Relaxed structures: I41/amd Sn(100) on P63/mmc CuS(0001)

2 cells of Sn(100) on 3 of CuS(0001), with [01-1] along [1-100]; the film is strained by +2.1% and −3.5% in the plane and +1.4% along its normal. The learned potential PET-MAD placed the film on the substrate, for up to three pairs of terminations. DFT then relaxed up to 6 Å on each side of the interface, with the rest of the substrate held and the rest of the film rigid, and the same atoms of each slab alone.

The interface (Cu18S18Sn16), relaxed in r2SCAN+rVV10:
52
Lattice="0 6.5038 0 -5.6325 -3.2519 0 0 0 38.4" pbc="T T F"
Cu -3.761 2.163 6.64
Cu -0.006 2.163 6.64
Cu -1.883 5.415 6.64
S -1.883 1.079 6.654
S -3.761 4.331 6.654
S -0.006 4.331 6.654
Cu -5.629 1.081 8.93
Cu -1.874 1.081 8.93
Cu -3.752 4.333 8.93
S -3.753 -0.004 9.671
S -5.631 3.248 9.671
S -1.876 3.248 9.671
S -3.755 0 11.768
S 0 0 11.768
S -1.877 3.252 11.768
Cu -1.877 -1.084 12.463
Cu -3.755 2.168 12.463
Cu 0 2.168 12.463
Cu -3.755 -2.168 14.786
S -1.877 -1.084 14.786
Cu -1.877 1.084 14.786
S -3.755 2.168 14.786
S 0 2.168 14.786
Cu 0 4.336 14.786
Cu -5.576 -1.077 17.107
Cu -3.709 2.158 17.107
Cu -1.815 5.412 17.106
S -3.689 -0.011 17.796
S -1.829 3.242 17.787
S -5.576 3.255 17.791
S -5.585 -3.225 19.922
S -3.681 -0.022 19.928
S -1.86 3.228 19.92
Cu -5.587 1.078 20.327
Cu -1.829 1.077 20.801
Cu -3.703 4.328 20.803
Sn -5.59 -1.831 22.834
Sn -2.459 -0.728 22.838
Sn -3.061 2.537 22.838
Sn -5.569 1.073 22.992
Sn -2.91 -0.533 25.803
Sn -0.024 0.915 25.81
Sn -2.593 2.837 25.808
Sn -5.497 1.109 25.866
Sn -5.431 -2.092 28.81
Sn -2.614 -0.466 28.81
Sn -2.924 2.606 28.809
Sn -0.108 4.232 28.809
Sn -2.873 -0.614 31.776
Sn -0.057 1.012 31.776
Sn -5.478 1.135 31.773
Sn -2.661 2.761 31.773

The strained slab of I41/amd Sn(100) alone (Sn16), relaxed in r2SCAN+rVV10:
16
Lattice="0 6.5038 0 -5.6325 -3.2519 0 0 0 22.4" pbc="T T F"
Sn -5.578 -2.172 6.738
Sn -2.762 -0.546 6.738
Sn -5.552 1.068 6.738
Sn -2.736 2.694 6.738
Sn -5.626 -2.234 9.702
Sn -2.81 -0.608 9.702
Sn -5.504 1.136 9.701
Sn -2.688 2.761 9.701
Sn -5.412 -2.08 12.683
Sn -2.596 -0.455 12.683
Sn -2.906 2.617 12.682
Sn -0.09 4.243 12.682
Sn -2.855 -0.603 15.648
Sn -0.038 1.023 15.648
Sn -5.459 1.146 15.645
Sn -2.643 2.772 15.645

The interface (Cu18S18Sn16), relaxed in r2SCAN+rVV10:
52
Lattice="0 6.5038 0 -5.6325 -3.2519 0 0 0 38.4" pbc="T T F"
Cu -1.903 -1.096 6.591
Cu -3.78 2.156 6.591
Cu -0.025 2.156 6.591
S -3.779 -0.013 6.79
S -0.024 -0.014 6.79
S -1.901 3.238 6.79
S -3.778 0.001 8.976
S -0.023 0.001 8.976
S -1.9 3.253 8.976
Cu -3.779 -2.167 9.663
Cu -1.902 1.084 9.663
Cu -0.024 4.336 9.663
S -3.755 -2.168 11.971
Cu -1.877 -1.084 11.971
S -1.877 1.084 11.971
Cu -3.755 2.168 11.971
Cu 0 2.168 11.971
S 0 4.336 11.971
Cu -3.755 -2.168 14.294
Cu -1.877 1.084 14.294
Cu 0 4.336 14.294
S -3.755 0 14.989
S 0 0 14.989
S -1.877 3.252 14.989
S -3.766 0.002 17.093
S -1.877 3.255 17.093
S -0.006 6.497 17.093
Cu -1.89 -1.081 17.773
Cu -3.747 2.171 17.768
Cu -0.002 2.153 17.772
S -1.908 -1.08 20.027
S -0.005 2.123 20.031
S -3.729 2.173 20.029
Cu -5.631 1.069 20.274
Cu -1.879 1.064 20.786
Cu -3.754 4.326 20.786
Sn -3.074 2.55 22.843
Sn -2.595 -0.691 22.865
Sn -0.013 1.334 22.851
Sn -0.026 4.305 23.046
Sn -2.998 -0.602 25.931
Sn -0.119 0.965 25.943
Sn -2.678 2.793 25.942
Sn -5.544 1.173 25.969
Sn -5.502 -2.086 28.977
Sn -2.685 -0.46 28.977
Sn -2.995 2.612 28.975
Sn -0.179 4.238 28.975
Sn -2.944 -0.608 31.942
Sn -0.128 1.018 31.942
Sn -5.549 1.141 31.939
Sn -2.732 2.767 31.939
